Relaxed structures from a DFT study of SiH2Cl2 adsorbed on bare Ru(0001)

They can include metastable forms and reference structures, such as a clean host or a free molecule. Learned potentials proposed many of the starting structures, and made any amorphous part.

A slab (Cl2H2Ru64Si), relaxed in r2SCAN+rVV10 with the first 32 atoms held:
69
Lattice="10.788 0 0 -5.394 9.3427 0 0 0 27" pbc="T T F"
Ru 0 1.557 5
Ru 2.697 1.557 5
Ru 5.394 1.557 5
Ru 8.091 1.557 5
Ru -1.349 3.893 5
Ru 1.349 3.893 5
Ru 4.045 3.893 5
Ru 6.743 3.893 5
Ru -2.697 6.229 5
Ru 0 6.229 5
Ru 2.697 6.229 5
Ru 5.394 6.229 5
Ru -4.045 8.564 5
Ru -1.349 8.564 5
Ru 1.349 8.564 5
Ru 4.045 8.564 5
Ru 1.349 0.779 7.126
Ru 4.045 0.779 7.126
Ru 6.743 0.779 7.126
Ru 9.44 0.779 7.126
Ru 0 3.114 7.126
Ru 2.697 3.114 7.126
Ru 5.394 3.114 7.126
Ru 8.091 3.114 7.126
Ru -1.349 5.45 7.126
Ru 1.349 5.45 7.126
Ru 4.045 5.45 7.126
Ru 6.743 5.45 7.126
Ru -2.697 7.786 7.126
Ru 0 7.786 7.126
Ru 2.697 7.786 7.126
Ru 5.394 7.786 7.126
Ru 2.705 1.549 9.249
Ru -0.001 1.555 9.221
Ru 5.409 1.554 9.243
Ru 8.092 1.552 9.24
Ru 1.361 3.878 9.248
Ru 4.052 3.886 9.246
Ru -2.685 6.218 9.248
Ru 0.008 6.229 9.242
Ru 2.707 6.221 9.243
Ru 5.402 6.224 9.24
Ru -4.038 8.556 9.245
Ru 1.351 8.555 9.24
Ru -1.337 3.891 9.254
Ru 6.747 3.892 9.262
Ru -1.345 8.562 9.262
Ru 4.064 8.559 9.252
Ru 4.101 0.804 11.339
Ru 6.787 0.769 11.278
Ru 9.416 0.775 11.304
Ru 0.01 3.129 11.293
Ru 2.682 3.148 11.298
Ru 5.422 3.134 11.288
Ru 8.098 3.115 11.29
Ru -1.327 5.423 11.286
Ru 1.354 5.447 11.292
Ru 4.048 5.446 11.291
Ru 6.74 5.43 11.286
Ru -2.687 7.738 11.337
Ru 0.038 7.761 11.282
Ru 2.69 7.778 11.294
Ru 5.357 7.751 11.306
Ru 1.364 0.8 11.391
H 0.021 0.075 12.367
Si 2.304 0.473 13.456
Cl 4.361 1.079 13.839
Cl -2.818 7.686 13.855
H 1.706 0.891 14.748

A slab (Cl2H2Ru64Si), relaxed in r2SCAN+rVV10 with the first 32 atoms held:
69
Lattice="10.788 0 0 -5.394 9.3427 0 0 0 27" pbc="T T F"
Ru 0 1.557 5
Ru 2.697 1.557 5
Ru 5.394 1.557 5
Ru 8.091 1.557 5
Ru -1.349 3.893 5
Ru 1.349 3.893 5
Ru 4.045 3.893 5
Ru 6.743 3.893 5
Ru -2.697 6.229 5
Ru 0 6.229 5
Ru 2.697 6.229 5
Ru 5.394 6.229 5
Ru -4.045 8.564 5
Ru -1.349 8.564 5
Ru 1.349 8.564 5
Ru 4.045 8.564 5
Ru 1.349 0.779 7.126
Ru 4.045 0.779 7.126
Ru 6.743 0.779 7.126
Ru 9.44 0.779 7.126
Ru 0 3.114 7.126
Ru 2.697 3.114 7.126
Ru 5.394 3.114 7.126
Ru 8.091 3.114 7.126
Ru -1.349 5.45 7.126
Ru 1.349 5.45 7.126
Ru 4.045 5.45 7.126
Ru 6.743 5.45 7.126
Ru -2.697 7.786 7.126
Ru 0 7.786 7.126
Ru 2.697 7.786 7.126
Ru 5.394 7.786 7.126
Ru 0.01 1.556 9.24
Ru 2.706 1.559 9.236
Ru -1.344 3.895 9.231
Ru 1.362 3.887 9.235
Ru 4.062 3.893 9.249
Ru -2.69 6.223 9.238
Ru 0.008 6.219 9.242
Ru -4.036 8.553 9.233
Ru -1.345 8.562 9.242
Ru 1.363 8.563 9.239
Ru 5.408 1.552 9.25
Ru 8.105 1.557 9.259
Ru 6.746 3.888 9.255
Ru 2.706 6.23 9.25
Ru 5.401 6.221 9.255
Ru 4.059 8.56 9.255
Ru 4.074 0.777 11.303
Ru 6.722 0.78 11.282
Ru 9.408 0.753 11.35
Ru 2.731 3.131 11.295
Ru 5.394 3.108 11.293
Ru 8.068 3.126 11.291
Ru 4.044 5.447 11.291
Ru 6.747 5.447 11.291
Ru -1.356 5.472 11.306
Ru 1.366 5.468 11.306
Ru -2.676 7.76 11.305
Ru 0.011 7.789 11.289
Ru 2.691 7.761 11.284
Ru 5.397 7.75 11.291
Ru 1.385 0.744 11.375
Ru -0.002 3.159 11.378
H 2.641 0 12.412
H -0.031 4.626 12.415
Si 0.392 1.776 13.199
Cl 9.364 0.738 13.868
Cl 1.253 2.262 15

A slab (Cl2H2Ru64Si), relaxed in r2SCAN+rVV10 with the first 32 atoms held:
69
Lattice="10.788 0 0 -5.394 9.3427 0 0 0 27" pbc="T T F"
Ru 0 1.557 5
Ru 2.697 1.557 5
Ru 5.394 1.557 5
Ru 8.091 1.557 5
Ru -1.349 3.893 5
Ru 1.349 3.893 5
Ru 4.045 3.893 5
Ru 6.743 3.893 5
Ru -2.697 6.229 5
Ru 0 6.229 5
Ru 2.697 6.229 5
Ru 5.394 6.229 5
Ru -4.045 8.564 5
Ru -1.349 8.564 5
Ru 1.349 8.564 5
Ru 4.045 8.564 5
Ru 1.349 0.779 7.126
Ru 4.045 0.779 7.126
Ru 6.743 0.779 7.126
Ru 9.44 0.779 7.126
Ru 0 3.114 7.126
Ru 2.697 3.114 7.126
Ru 5.394 3.114 7.126
Ru 8.091 3.114 7.126
Ru -1.349 5.45 7.126
Ru 1.349 5.45 7.126
Ru 4.045 5.45 7.126
Ru 6.743 5.45 7.126
Ru -2.697 7.786 7.126
Ru 0 7.786 7.126
Ru 2.697 7.786 7.126
Ru 5.394 7.786 7.126
Ru 5.399 1.544 9.247
Ru 2.709 1.55 9.249
Ru -1.345 3.883 9.247
Ru 1.357 3.89 9.242
Ru 4.052 3.885 9.242
Ru 6.751 3.893 9.245
Ru 0.009 6.219 9.244
Ru 5.409 6.22 9.242
Ru -4.045 8.56 9.242
Ru -1.342 8.557 9.247
Ru 1.365 8.564 9.221
Ru 4.06 8.558 9.245
Ru 0.012 1.558 9.261
Ru 8.098 1.555 9.253
Ru -2.684 6.227 9.264
Ru 2.695 6.224 9.251
Ru 1.333 0.796 11.286
Ru 4.078 0.813 11.298
Ru 6.741 0.794 11.294
Ru 9.447 0.781 11.292
Ru 0.009 3.096 11.286
Ru 2.698 3.113 11.291
Ru 5.395 3.111 11.291
Ru 8.075 3.085 11.287
Ru -1.348 5.402 11.338
Ru 1.399 5.419 11.304
Ru 4.059 5.44 11.292
Ru 6.715 5.424 11.284
Ru -2.742 7.809 11.337
Ru 2.73 7.783 11.301
Ru 5.358 7.777 11.278
Ru -0.006 7.808 11.392
H 1.325 7.085 12.372
Si -0.942 7.492 13.459
Cl -3.004 8.082 13.84
Cl -1.197 5.36 13.857
H -0.349 7.916 14.751

A slab (Cl2H2Ru64Si), relaxed in r2SCAN+rVV10 with the first 32 atoms held:
69
Lattice="10.788 0 0 -5.394 9.3427 0 0 0 27" pbc="T T F"
Ru 0 1.557 5
Ru 2.697 1.557 5
Ru 5.394 1.557 5
Ru 8.091 1.557 5
Ru -1.349 3.893 5
Ru 1.349 3.893 5
Ru 4.045 3.893 5
Ru 6.743 3.893 5
Ru -2.697 6.229 5
Ru 0 6.229 5
Ru 2.697 6.229 5
Ru 5.394 6.229 5
Ru -4.045 8.564 5
Ru -1.349 8.564 5
Ru 1.349 8.564 5
Ru 4.045 8.564 5
Ru 1.349 0.779 7.126
Ru 4.045 0.779 7.126
Ru 6.743 0.779 7.126
Ru 9.44 0.779 7.126
Ru 0 3.114 7.126
Ru 2.697 3.114 7.126
Ru 5.394 3.114 7.126
Ru 8.091 3.114 7.126
Ru -1.349 5.45 7.126
Ru 1.349 5.45 7.126
Ru 4.045 5.45 7.126
Ru 6.743 5.45 7.126
Ru -2.697 7.786 7.126
Ru 0 7.786 7.126
Ru 2.697 7.786 7.126
Ru 5.394 7.786 7.126
Ru 2.71 1.546 9.247
Ru 0.008 1.551 9.246
Ru 5.403 1.556 9.248
Ru 1.357 3.889 9.235
Ru 6.749 3.885 9.25
Ru -2.685 6.221 9.226
Ru 0.006 6.228 9.237
Ru 2.709 6.228 9.236
Ru 5.408 6.229 9.248
Ru -1.339 8.567 9.223
Ru 8.102 1.552 9.256
Ru -1.337 3.888 9.25
Ru 4.049 3.894 9.256
Ru -4.035 8.565 9.262
Ru 1.362 8.558 9.258
Ru 4.053 8.561 9.255
Ru 4.086 0.786 11.291
Ru 6.748 0.776 11.295
Ru 9.405 0.798 11.289
Ru -0.026 3.143 11.277
Ru 2.72 3.135 11.28
Ru 5.39 3.113 11.289
Ru 8.093 3.105 11.295
Ru -1.32 5.435 11.309
Ru 4.044 5.431 11.282
Ru 6.74 5.407 11.289
Ru 1.353 5.452 11.29
Ru 0.023 7.787 11.288
Ru 2.674 7.786 11.287
Ru 5.357 7.756 11.344
Ru 1.352 0.84 11.353
Ru -2.672 7.787 11.404
H -2.165 6.576 12.526
Si -3.504 8.515 13.411
Cl 1.3 1.257 13.82
Cl 5.342 7.616 13.86
H -2.826 8.279 14.709

A slab (Cl2H2Ru64Si), relaxed in r2SCAN+rVV10 with the first 32 atoms held:
69
Lattice="10.788 0 0 -5.394 9.3427 0 0 0 27" pbc="T T F"
Ru 0 1.557 5
Ru 2.697 1.557 5
Ru 5.394 1.557 5
Ru 8.091 1.557 5
Ru -1.349 3.893 5
Ru 1.349 3.893 5
Ru 4.045 3.893 5
Ru 6.743 3.893 5
Ru -2.697 6.229 5
Ru 0 6.229 5
Ru 2.697 6.229 5
Ru 5.394 6.229 5
Ru -4.045 8.564 5
Ru -1.349 8.564 5
Ru 1.349 8.564 5
Ru 4.045 8.564 5
Ru 1.349 0.779 7.126
Ru 4.045 0.779 7.126
Ru 6.743 0.779 7.126
Ru 9.44 0.779 7.126
Ru 0 3.114 7.126
Ru 2.697 3.114 7.126
Ru 5.394 3.114 7.126
Ru 8.091 3.114 7.126
Ru -1.349 5.45 7.126
Ru 1.349 5.45 7.126
Ru 4.045 5.45 7.126
Ru 6.743 5.45 7.126
Ru -2.697 7.786 7.126
Ru 0 7.786 7.126
Ru 2.697 7.786 7.126
Ru 5.394 7.786 7.126
Ru 5.403 1.557 9.223
Ru 1.356 3.886 9.245
Ru 4.058 3.883 9.246
Ru 6.751 3.891 9.248
Ru -2.692 6.221 9.248
Ru 2.705 6.225 9.235
Ru -4.034 8.564 9.247
Ru -1.34 8.554 9.223
Ru 1.356 8.564 9.236
Ru 4.055 8.562 9.237
Ru 0.006 1.553 9.254
Ru 2.708 1.555 9.265
Ru 8.103 1.551 9.257
Ru -1.338 3.887 9.256
Ru 0.012 6.223 9.252
Ru 5.398 6.229 9.255
Ru 1.309 0.755 11.342
Ru 6.756 0.777 11.29
Ru 9.413 0.776 11.287
Ru -0.035 3.133 11.289
Ru 5.433 3.116 11.289
Ru 8.095 3.109 11.295
Ru 2.701 3.174 11.347
Ru -1.342 5.436 11.295
Ru 6.74 5.449 11.288
Ru 1.322 5.476 11.277
Ru 4.07 5.472 11.28
Ru -2.709 7.736 11.303
Ru 0.037 7.768 11.308
Ru 2.694 7.787 11.29
Ru 5.397 7.768 11.283
Ru 4.062 0.787 11.396
H -1.268 8.633 12.371
Si 3.281 1.496 13.433
Cl 2.749 3.587 13.826
Cl 1.312 0.65 13.86
H 3.947 1.222 14.73

A slab (Cl2H2Ru64Si), relaxed in r2SCAN+rVV10 with the first 32 atoms held:
69
Lattice="10.788 0 0 -5.394 9.3427 0 0 0 27" pbc="T T F"
Ru 0 1.557 5
Ru 2.697 1.557 5
Ru 5.394 1.557 5
Ru 8.091 1.557 5
Ru -1.349 3.893 5
Ru 1.349 3.893 5
Ru 4.045 3.893 5
Ru 6.743 3.893 5
Ru -2.697 6.229 5
Ru 0 6.229 5
Ru 2.697 6.229 5
Ru 5.394 6.229 5
Ru -4.045 8.564 5
Ru -1.349 8.564 5
Ru 1.349 8.564 5
Ru 4.045 8.564 5
Ru 1.349 0.779 7.126
Ru 4.045 0.779 7.126
Ru 6.743 0.779 7.126
Ru 9.44 0.779 7.126
Ru 0 3.114 7.126
Ru 2.697 3.114 7.126
Ru 5.394 3.114 7.126
Ru 8.091 3.114 7.126
Ru -1.349 5.45 7.126
Ru 1.349 5.45 7.126
Ru 4.045 5.45 7.126
Ru 6.743 5.45 7.126
Ru -2.697 7.786 7.126
Ru 0 7.786 7.126
Ru 2.697 7.786 7.126
Ru 5.394 7.786 7.126
Ru 5.397 1.55 9.244
Ru 8.087 1.559 9.229
Ru 1.36 3.892 9.208
Ru 0.006 6.225 9.242
Ru 2.702 6.228 9.238
Ru 4.049 8.547 9.221
Ru -1.346 8.562 9.241
Ru 1.36 8.562 9.237
Ru 0.005 1.568 9.266
Ru 2.698 1.559 9.275
Ru -1.329 3.868 9.261
Ru 4.064 3.882 9.252
Ru 6.75 3.891 9.252
Ru -2.689 6.226 9.252
Ru 5.407 6.22 9.252
Ru -4.043 8.559 9.25
Ru 1.379 0.735 11.345
Ru 4.077 0.77 11.283
Ru 6.711 0.774 11.306
Ru 2.736 3.123 11.308
Ru 5.42 3.104 11.286
Ru 8.082 3.133 11.301
Ru 6.755 5.447 11.292
Ru -1.371 5.455 11.285
Ru 1.356 5.482 11.294
Ru 4.087 5.471 11.277
Ru 5.397 7.749 11.282
Ru -2.682 7.762 11.282
Ru -0.009 7.793 11.285
Ru 2.689 7.764 11.297
Ru 9.395 0.735 11.35
Ru 0.008 3.162 11.484
H 2.739 9.332 12.397
Si -0.518 1.647 13.235
Cl 1.504 4.06 13.228
Cl 1.349 0.651 13.865
H -1.02 2.015 14.587

A slab (Cl2H2Ru64Si), relaxed in r2SCAN+rVV10 with the first 32 atoms held:
69
Lattice="10.788 0 0 -5.394 9.3427 0 0 0 27" pbc="T T F"
Ru 0 1.557 5
Ru 2.697 1.557 5
Ru 5.394 1.557 5
Ru 8.091 1.557 5
Ru -1.349 3.893 5
Ru 1.349 3.893 5
Ru 4.045 3.893 5
Ru 6.743 3.893 5
Ru -2.697 6.229 5
Ru 0 6.229 5
Ru 2.697 6.229 5
Ru 5.394 6.229 5
Ru -4.045 8.564 5
Ru -1.349 8.564 5
Ru 1.349 8.564 5
Ru 4.045 8.564 5
Ru 1.349 0.779 7.126
Ru 4.045 0.779 7.126
Ru 6.743 0.779 7.126
Ru 9.44 0.779 7.126
Ru 0 3.114 7.126
Ru 2.697 3.114 7.126
Ru 5.394 3.114 7.126
Ru 8.091 3.114 7.126
Ru -1.349 5.45 7.126
Ru 1.349 5.45 7.126
Ru 4.045 5.45 7.126
Ru 6.743 5.45 7.126
Ru -2.697 7.786 7.126
Ru 0 7.786 7.126
Ru 2.697 7.786 7.126
Ru 5.394 7.786 7.126
Ru 0.002 1.552 9.243
Ru 2.705 1.551 9.244
Ru 5.41 1.559 9.219
Ru 1.36 3.888 9.248
Ru 4.049 3.881 9.243
Ru -2.692 6.219 9.243
Ru 0.008 6.225 9.249
Ru 2.702 6.223 9.242
Ru 5.402 6.229 9.242
Ru -1.341 8.56 9.243
Ru 1.347 8.557 9.245
Ru 4.059 8.555 9.242
Ru 8.102 1.549 9.253
Ru -1.335 3.892 9.261
Ru 6.75 3.891 9.252
Ru -4.034 8.562 9.262
Ru 1.315 0.803 11.332
Ru 6.779 0.758 11.307
Ru 9.407 0.773 11.28
Ru -0.011 3.128 11.284
Ru 8.111 3.118 11.293
Ru 2.714 3.151 11.292
Ru 5.4 3.152 11.312
Ru -1.337 5.426 11.286
Ru 1.352 5.45 11.293
Ru 4.049 5.442 11.291
Ru 6.726 5.417 11.282
Ru -2.689 7.737 11.335
Ru 0.042 7.772 11.292
Ru 2.696 7.787 11.29
Ru 5.363 7.761 11.283
Ru 4.048 0.779 11.398
H 5.371 1.526 12.359
Si 3.184 0.303 13.463
Cl 1.153 1.005 13.84
Cl -2.587 7.533 13.848
H 3.799 0.671 14.763

A slab (Cl2H2Ru64Si), relaxed in r2SCAN+rVV10 with the first 32 atoms held:
69
Lattice="10.788 0 0 -5.394 9.3427 0 0 0 27" pbc="T T F"
Ru 0 1.557 5
Ru 2.697 1.557 5
Ru 5.394 1.557 5
Ru 8.091 1.557 5
Ru -1.349 3.893 5
Ru 1.349 3.893 5
Ru 4.045 3.893 5
Ru 6.743 3.893 5
Ru -2.697 6.229 5
Ru 0 6.229 5
Ru 2.697 6.229 5
Ru 5.394 6.229 5
Ru -4.045 8.564 5
Ru -1.349 8.564 5
Ru 1.349 8.564 5
Ru 4.045 8.564 5
Ru 1.349 0.779 7.126
Ru 4.045 0.779 7.126
Ru 6.743 0.779 7.126
Ru 9.44 0.779 7.126
Ru 0 3.114 7.126
Ru 2.697 3.114 7.126
Ru 5.394 3.114 7.126
Ru 8.091 3.114 7.126
Ru -1.349 5.45 7.126
Ru 1.349 5.45 7.126
Ru 4.045 5.45 7.126
Ru 6.743 5.45 7.126
Ru -2.697 7.786 7.126
Ru 0 7.786 7.126
Ru 2.697 7.786 7.126
Ru 5.394 7.786 7.126
Ru 2.706 1.546 9.247
Ru 5.403 1.556 9.249
Ru -1.336 3.885 9.249
Ru 1.355 3.886 9.236
Ru 6.748 3.886 9.249
Ru -2.689 6.218 9.226
Ru 0.003 6.227 9.243
Ru 2.706 6.226 9.236
Ru 5.409 6.226 9.247
Ru -1.335 8.562 9.226
Ru 1.361 8.558 9.249
Ru 0.008 1.552 9.254
Ru 8.101 1.552 9.256
Ru 4.049 3.891 9.256
Ru -4.038 8.56 9.261
Ru 4.054 8.56 9.253
Ru 1.355 0.83 11.346
Ru 4.078 0.795 11.287
Ru 6.745 0.775 11.294
Ru 9.404 0.799 11.29
Ru -0.018 3.141 11.282
Ru 2.716 3.131 11.28
Ru 5.393 3.115 11.29
Ru 8.095 3.114 11.294
Ru -1.332 5.426 11.306
Ru 1.358 5.444 11.292
Ru 4.041 5.425 11.28
Ru 6.745 5.413 11.287
Ru 0.028 7.783 11.306
Ru 2.665 7.788 11.282
Ru 5.353 7.755 11.346
Ru -2.695 7.785 11.397
H -1.385 7.028 12.377
Si -3.587 8.297 13.441
Cl 1.419 1.065 13.852
Cl 5.175 7.582 13.85
H -2.961 7.931 14.736

A slab (Cl2H2Ru64Si), relaxed in rev-vdW-DF2 with the first 32 atoms held:
69
Lattice="10.8452 0 0 -5.4226 9.3922 0 0 0 27.1431" pbc="T T F"
Ru 0 1.565 5.026
Ru 2.711 1.565 5.026
Ru 5.423 1.565 5.026
Ru 8.134 1.565 5.026
Ru -1.356 3.914 5.026
Ru 1.356 3.914 5.026
Ru 4.066 3.914 5.026
Ru 6.779 3.914 5.026
Ru -2.711 6.262 5.026
Ru 0 6.262 5.026
Ru 2.711 6.262 5.026
Ru 5.423 6.262 5.026
Ru -4.066 8.609 5.026
Ru -1.356 8.609 5.026
Ru 1.356 8.609 5.026
Ru 4.066 8.609 5.026
Ru 1.356 0.783 7.164
Ru 4.066 0.783 7.164
Ru 6.779 0.783 7.164
Ru 9.49 0.783 7.164
Ru 0 3.131 7.164
Ru 2.711 3.131 7.164
Ru 5.423 3.131 7.164
Ru 8.134 3.131 7.164
Ru -1.356 5.479 7.164
Ru 1.356 5.479 7.164
Ru 4.066 5.479 7.164
Ru 6.779 5.479 7.164
Ru -2.711 7.827 7.164
Ru 0 7.827 7.164
Ru 2.711 7.827 7.164
Ru 5.423 7.827 7.164
Ru 0.009 1.565 9.29
Ru 2.719 1.569 9.285
Ru 5.435 1.561 9.297
Ru 8.145 1.567 9.306
Ru -1.354 3.916 9.279
Ru 1.369 3.908 9.283
Ru 4.08 3.913 9.297
Ru 6.782 3.909 9.302
Ru -2.707 6.257 9.285
Ru 0.007 6.254 9.29
Ru 2.719 6.264 9.297
Ru 5.428 6.256 9.302
Ru -4.059 8.599 9.281
Ru -1.353 8.607 9.29
Ru 1.368 8.608 9.286
Ru 4.079 8.606 9.303
Ru 6.756 0.782 11.344
Ru 2.702 7.804 11.346
Ru 1.389 0.752 11.431
Ru 4.096 0.782 11.365
Ru 9.457 0.758 11.408
Ru 2.745 3.148 11.357
Ru 5.422 3.125 11.353
Ru 8.109 3.143 11.353
Ru -0.003 3.173 11.431
Ru -1.365 5.501 11.366
Ru 1.373 5.498 11.367
Ru 4.065 5.476 11.352
Ru 6.782 5.476 11.352
Ru -2.691 7.801 11.365
Ru 0.011 7.831 11.351
Ru 5.424 7.792 11.353
H -0.032 4.66 12.475
H -2.762 9.385 12.472
Si 0.424 1.806 13.278
Cl 9.43 0.754 13.928
Cl 1.275 2.295 15.099

A slab (Cl2H2Ru64Si), relaxed in vdW-DF2 with the first 32 atoms held:
69
Lattice="11.1785 0 0 -5.5893 9.6809 0 0 0 27.9774" pbc="T T F"
Ru 0 1.613 5.181
Ru 2.795 1.613 5.181
Ru 5.589 1.613 5.181
Ru 8.384 1.613 5.181
Ru -1.398 4.034 5.181
Ru 1.398 4.034 5.181
Ru 4.191 4.034 5.181
Ru 6.987 4.034 5.181
Ru -2.795 6.455 5.181
Ru 0 6.455 5.181
Ru 2.795 6.455 5.181
Ru 5.589 6.455 5.181
Ru -4.191 8.874 5.181
Ru -1.398 8.874 5.181
Ru 1.398 8.874 5.181
Ru 4.191 8.874 5.181
Ru 1.398 0.807 7.384
Ru 4.191 0.807 7.384
Ru 6.987 0.807 7.384
Ru 9.782 0.807 7.384
Ru 0 3.227 7.384
Ru 2.795 3.227 7.384
Ru 5.589 3.227 7.384
Ru 8.384 3.227 7.384
Ru -1.398 5.647 7.384
Ru 1.398 5.647 7.384
Ru 4.191 5.647 7.384
Ru 6.987 5.647 7.384
Ru -2.795 8.068 7.384
Ru 0 8.068 7.384
Ru 2.795 8.068 7.384
Ru 5.589 8.068 7.384
Ru 0.011 1.613 9.58
Ru 2.8 1.616 9.57
Ru 5.603 1.61 9.581
Ru 8.396 1.614 9.594
Ru -1.391 4.038 9.565
Ru 1.408 4.028 9.569
Ru 4.208 4.035 9.581
Ru 6.989 4.029 9.587
Ru -2.79 6.449 9.567
Ru 0.006 6.447 9.576
Ru 5.595 6.449 9.587
Ru 2.803 6.456 9.581
Ru -4.181 8.866 9.568
Ru -1.395 8.872 9.575
Ru 1.41 8.874 9.57
Ru 4.204 8.872 9.59
Ru 4.227 0.809 11.711
Ru 6.962 0.805 11.689
Ru 5.59 3.219 11.698
Ru 8.357 3.24 11.695
Ru 2.838 3.251 11.697
Ru 4.188 5.647 11.697
Ru 6.995 5.647 11.696
Ru -1.414 5.675 11.716
Ru 1.421 5.669 11.713
Ru -2.772 8.034 11.714
Ru 2.784 8.044 11.69
Ru 5.59 8.03 11.696
Ru 0.015 8.075 11.696
Ru 1.428 0.781 11.805
Ru 9.743 0.778 11.754
Ru 0.001 3.264 11.804
H -0.039 4.82 12.799
H -2.833 9.661 12.797
Si 0.484 1.889 13.69
Cl 9.823 0.836 14.426
Cl 1.419 2.425 15.495
